Relaxed crystal structures

La2NiInO6 (P63/mcm), relaxed in r2SCAN+U:
{"group": "P6_3/mcm", "cell": {"a": 5.879, "c": 10.702}, "sites": [["La", "4d", "1/3", "2/3", 0], ["Ni", "2b", 0, 0, 0], ["In", "2a", 0, 0, 0.25], ["O", "12k", 0.2755, 0, 0.109]]}

La2NiInO6 (P21/c), relaxed in r2SCAN+U:
{"group": "P2_1/n", "cell": {"a": 5.59, "b": 5.826, "c": 7.891, "beta": 89.97}, "sites": [["La", "4e", 0.9868, 0.0543, 0.2499], ["Ni", "2b", 0.5, 0, 0], ["In", "2c", 0, 0.5, 0], ["O", "4e", 0.0893, 0.4763, 0.2654], ["O", "4e", 0.7013, 0.2969, 0.0512], ["O", "4e", 0.2192, 0.1894, 0.9568]]}

La2NiInO6 (Pmc21), relaxed in r2SCAN+U:
{"group": "Pmc2_1", "cell": {"a": 32.063, "b": 5.604, "c": 5.736}, "sites": [["La", "2a", 0, 0.7446, 0.0207], ["La", "4c", 0.1166, 0.7549, 0.9453], ["La", "4c", 0.2331, 0.7388, 0.0429], ["La", "4c", 0.3662, 0.7665, 0.952], ["La", "2b", 0.5, 0.7322, 0.05], ["Ni", "4c", 0.0586, 0.2499, -0.0161], ["Ni", "4c", 0.1755, 0.2443, -0.0098], ["In", "4c", 0.3007, 0.2544, 0], ["In", "4c", 0.4334, 0.2492, 0.0012], ["O", "2a", 0, 0.8209, 0.4656], ["O", "4c", 0.1175, 0.6752, 0.505], ["O", "4c", 0.2339, 0.8374, 0.4728], ["O", "4c", 0.3671, 0.6442, 0.5375], ["O", "2b", 0.5, 0.8576, 0.464], ["O", "4c", 0.05, 0.4766, 0.2605], ["O", "4c", 0.0664, 0.0244, 0.7062], ["O", "4c", 0.1847, 0.4779, 0.2867], ["O", "4c", 0.1654, 0.0225, 0.6984], ["O", "4c", 0.2854, 0.4414, 0.3059], ["O", "4c", 0.3152, 0.0546, 0.6977], ["O", "4c", 0.4499, 0.4475, 0.3012], ["O", "4c", 0.4164, 0.053, 0.7007]]}

La2NiInO6 (Pmn21), relaxed in r2SCAN+U:
{"group": "Pmn2_1", "cell": {"a": 8.001, "b": 22.772, "c": 5.616}, "sites": [["La", "2a", 0, 0.7172, 0.987], ["La", "2a", 0, 0.9471, 0.9968], ["La", "2a", 0, 0.179, 0.9935], ["La", "2a", 0, 0.4498, 0.985], ["La", "2a", 0, 0.5836, 0.5222], ["La", "2a", 0, 0.8346, 0.5047], ["La", "2a", 0, 0.0628, 0.5008], ["La", "2a", 0, 0.3094, 0.5125], ["Ni", "4b", 0.2489, 0.0583, -0.0017], ["Ni", "4b", 0.248, 0.1759, 0.494], ["In", "4b", 0.2475, 0.3019, 0.004], ["In", "4b", 0.2484, 0.4329, 0.5015], ["O", "2a", 0, 0.0583, 0.0604], ["O", "2a", 0, 0.9421, 0.4357], ["O", "2a", 0, 0.171, 0.4223], ["O", "2a", 0, 0.8264, 0.0714], ["O", "2a", 0, 0.287, 0.103], ["O", "2a", 0, 0.6936, 0.4009], ["O", "2a", 0, 0.4171, 0.3847], ["O", "2a", 0, 0.5542, 0.1186], ["O", "4b", 0.2154, 0.0071, 0.72], ["O", "4b", 0.2848, 0.1091, 0.28], ["O", "4b", 0.2137, 0.1254, 0.7747], ["O", "4b", 0.2989, 0.2247, 0.2192], ["O", "4b", 0.2072, 0.246, 0.6956], ["O", "4b", 0.3094, 0.3534, 0.3109], ["O", "4b", 0.1938, 0.3808, 0.8114], ["O", "4b", 0.3086, 0.4858, 0.1914]]}

La2NiInO6 (P21/m), relaxed in r2SCAN+U:
{"group": "P2_1/m", "cell": {"a": 5.616, "b": 8.289, "c": 5.509, "beta": 89.33}, "sites": [["La", "2e", 0.0372, 0.25, 0.9814], ["La", "2e", 0.555, 0.25, 0.5064], ["Ni", "2c", 0, 0, 0.5], ["In", "2b", 0.5, 0, 0], ["O", "2e", 0.4874, 0.25, 0.0755], ["O", "2e", 0.9715, 0.25, 0.3983], ["O", "4f", 0.2803, 0.0496, 0.6928], ["O", "4f", 0.1949, 0.9512, 0.2263]]}

La2InGaO6 (P21/m), no spin, relaxed in r2SCAN+U:
{"group": "P2_1/m", "cell": {"a": 5.723, "b": 8.099, "c": 5.618, "beta": 89.88}, "sites": [["La", "2e", 0.0394, 0.25, 0.9873], ["La", "2e", 0.5494, 0.25, 0.5105], ["Ga", "2c", 0, 0, 0.5], ["In", "2b", 0.5, 0, 0], ["O", "2e", 0.4718, 0.25, 0.093], ["O", "2e", 0.9727, 0.25, 0.4058], ["O", "4f", 0.2829, 0.0489, 0.6935], ["O", "4f", 0.1961, 0.9497, 0.2188]]}

La2InGaO6 (P21/c), no spin, relaxed in r2SCAN+U:
{"group": "P2_1/c", "cell": {"a": 8.023, "b": 5.644, "c": 5.753, "beta": 89.62}, "sites": [["La", "4e", 0.2379, 0.9902, 0.0435], ["Ga", "2c", 0, 0.5, 0], ["In", "2d", 0.5, 0.5, 0], ["O", "4e", 0.234, 0.0887, 0.4743], ["O", "4e", 0.0454, 0.7178, 0.2846], ["O", "4e", 0.4482, 0.6899, 0.3088]]}

La2NiInO6 (P-1), relaxed in r2SCAN+U:
{"group": "P-1", "cell": {"a": 7.958, "b": 8.035, "c": 8.023, "alpha": 90.43, "beta": 90.85, "gamma": 90.15}, "sites": [["La", "2i", 0.7832, 0.251, 0.7241], ["La", "2i", 0.2453, 0.2504, 0.2229], ["La", "2i", 0.2597, 0.2482, 0.7307], ["La", "2i", 0.7904, 0.2501, 0.2365], ["Ni", "1a", 0, 0, 0], ["Ni", "1b", 0, 0, 0.5], ["Ni", "1c", 0, 0.5, 0], ["Ni", "1g", 0, 0.5, 0.5], ["In", "1d", 0.5, 0, 0], ["In", "1e", 0.5, 0.5, 0], ["In", "1f", 0.5, 0, 0.5], ["In", "1h", 0.5, 0.5, 0.5], ["O", "2i", 0.9527, 0.2637, 0.9805], ["O", "2i", 0.0372, 0.2368, 0.5284], ["O", "2i", 0.4287, 0.2496, 0.4572], ["O", "2i", 0.5265, 0.2504, 0.0841], ["O", "2i", 0.2323, 0.044, 0.9567], ["O", "2i", 0.2323, 0.4511, 0.962], ["O", "2i", 0.7672, 0.048, 0.4585], ["O", "2i", 0.7667, 0.4531, 0.4573], ["O", "2i", 0.9578, 0.9725, 0.7636], ["O", "2i", 0.9591, 0.5266, 0.7375], ["O", "2i", 0.4612, 0.9309, 0.249], ["O", "2i", 0.461, 0.5687, 0.2496]]}

La2NiInO6 (P-1), relaxed in r2SCAN+U:
{"group": "P-1", "cell": {"a": 8.003, "b": 8.008, "c": 16, "alpha": 90.96, "beta": 90.1, "gamma": 90.35}, "sites": [["La", "2i", 0.2483, 0.4829, 0.2425], ["La", "2i", 0.2493, 0.9899, 0.0086], ["La", "2i", 0.25, 0.9762, 0.2382], ["La", "2i", 0.2498, 0.976, 0.518], ["La", "2i", 0.2508, 0.4642, 0.5085], ["La", "2i", 0.2506, 0.4772, 0.0067], ["La", "2i", 0.2505, 0.4812, 0.779], ["La", "2i", 0.2508, 0.9713, 0.7755], ["Ni", "2i", 0.0028, 0.7441, 0.8834], ["Ni", "2i", 0.0039, 0.7499, 0.1169], ["Ni", "2i", 0.4967, 0.7502, 0.117], ["Ni", "2i", 0.498, 0.745, 0.8831], ["In", "2i", 0.0005, 0.7549, 0.3677], ["In", "2i", 0.0028, 0.2521, 0.3673], ["In", "2i", 0.4971, 0.252, 0.3673], ["In", "2i", 0.4989, 0.7549, 0.3677], ["O", "2i", 0.0258, 0.4876, 0.9009], ["O", "2i", 0.0281, 0.9913, 0.1342], ["O", "2i", 0.0417, 0.2123, 0.9999], ["O", "2i", 0.0452, 0.7116, 0.2341], ["O", "2i", 0.048, 0.7038, 0.7662], ["O", "2i", 0.0553, 0.1998, 0.4992], ["O", "2i", 0.0632, 0.5049, 0.3928], ["O", "2i", 0.0665, 0.9968, 0.6578], ["O", "2i", 0.2389, 0.2824, 0.1319], ["O", "2i", 0.2406, 0.773, 0.9006], ["O", "2i", 0.2497, 0.2196, 0.3245], ["O", "2i", 0.2495, 0.7062, 0.594], ["O", "2i", 0.25, 0.8411, 0.3821], ["O", "2i", 0.2505, 0.3276, 0.6494], ["O", "2i", 0.2592, 0.7324, 0.0962], ["O", "2i", 0.2611, 0.2266, 0.864], ["O", "2i", 0.4333, 0.9963, 0.6575], ["O", "2i", 0.4392, 0.5044, 0.3941], ["O", "2i", 0.4453, 0.1995, 0.4992], ["O", "2i", 0.4515, 0.7145, 0.2343], ["O", "2i", 0.4529, 0.7034, 0.7657], ["O", "2i", 0.4565, 0.2144, 0], ["O", "2i", 0.4726, 0.0122, 0.134], ["O", "2i", 0.4751, 0.5058, 0.9005]]}

La2NiInO6 (Pc), relaxed in r2SCAN+U:
{"group": "Pn", "cell": {"a": 8, "b": 22.779, "c": 5.615, "beta": 89.97}, "sites": [["La", "2a", 0, 0.7171, 0.987], ["La", "2a", 0.0016, 0.9471, 0.9973], ["La", "2a", -0.0038, 0.1791, 0.9939], ["La", "2a", -0.002, 0.4498, 0.985], ["La", "2a", -0.0013, 0.5835, 0.5221], ["La", "2a", 0.0005, 0.8346, 0.5057], ["La", "2a", 0.0003, 0.0629, 0.5014], ["La", "2a", -0.0017, 0.3096, 0.5128], ["Ni", "2a", 0.2487, 0.0585, 0.9984], ["Ni", "2a", 0.751, 0.0581, 0.999], ["Ni", "2a", 0.2479, 0.1755, 0.4955], ["Ni", "2a", 0.7526, 0.1764, 0.4935], ["In", "2a", 0.246, 0.3017, 0.0045], ["In", "2a", 0.7508, 0.3021, 0.0034], ["In", "2a", 0.2466, 0.4327, 0.5014], ["In", "2a", 0.7498, 0.4331, 0.5015], ["O", "2a", 0.996, 0.0581, 0.0604], ["O", "2a", 0.0042, 0.9422, 0.4368], ["O", "2a", 0.0097, 0.1709, 0.4218], ["O", "2a", 0.9881, 0.8263, 0.0727], ["O", "2a", -0.0006, 0.2869, 0.103], ["O", "2a", -0.0031, 0.6935, 0.4007], ["O", "2a", -0.0018, 0.4171, 0.3846], ["O", "2a", -0.0022, 0.5542, 0.1185], ["O", "2a", 0.2172, 0.0071, 0.7155], ["O", "2a", 0.785, 0.0075, 0.7226], ["O", "2a", 0.2858, 0.1096, 0.2875], ["O", "2a", 0.7163, 0.1085, 0.2756], ["O", "2a", 0.2095, 0.1263, 0.7713], ["O", "2a", 0.7822, 0.125, 0.7815], ["O", "2a", 0.297, 0.2241, 0.2251], ["O", "2a", 0.6986, 0.2253, 0.2143], ["O", "2a", 0.206, 0.2447, 0.6954], ["O", "2a", 0.7917, 0.2474, 0.695], ["O", "2a", 0.3081, 0.3532, 0.3108], ["O", "2a", 0.6894, 0.3537, 0.3108], ["O", "2a", 0.1901, 0.3801, 0.8097], ["O", "2a", 0.8029, 0.3815, 0.8128], ["O", "2a", 0.3063, 0.4855, 0.1908], ["O", "2a", 0.6892, 0.4861, 0.1917]]}

La2NiInO6 (P21/c), relaxed in r2SCAN:
{"group": "P2_1/c", "cell": {"a": 7.929, "b": 5.589, "c": 5.827, "beta": 88.5}, "sites": [["La", "4e", 0.235, 0.9891, 0.0559], ["Ni", "2c", 0, 0.5, 0], ["In", "2d", 0.5, 0.5, 0], ["O", "4e", 0.2311, 0.0863, 0.4764], ["O", "4e", 0.0438, 0.7254, 0.3066], ["O", "4e", 0.4511, 0.6882, 0.3095]]}
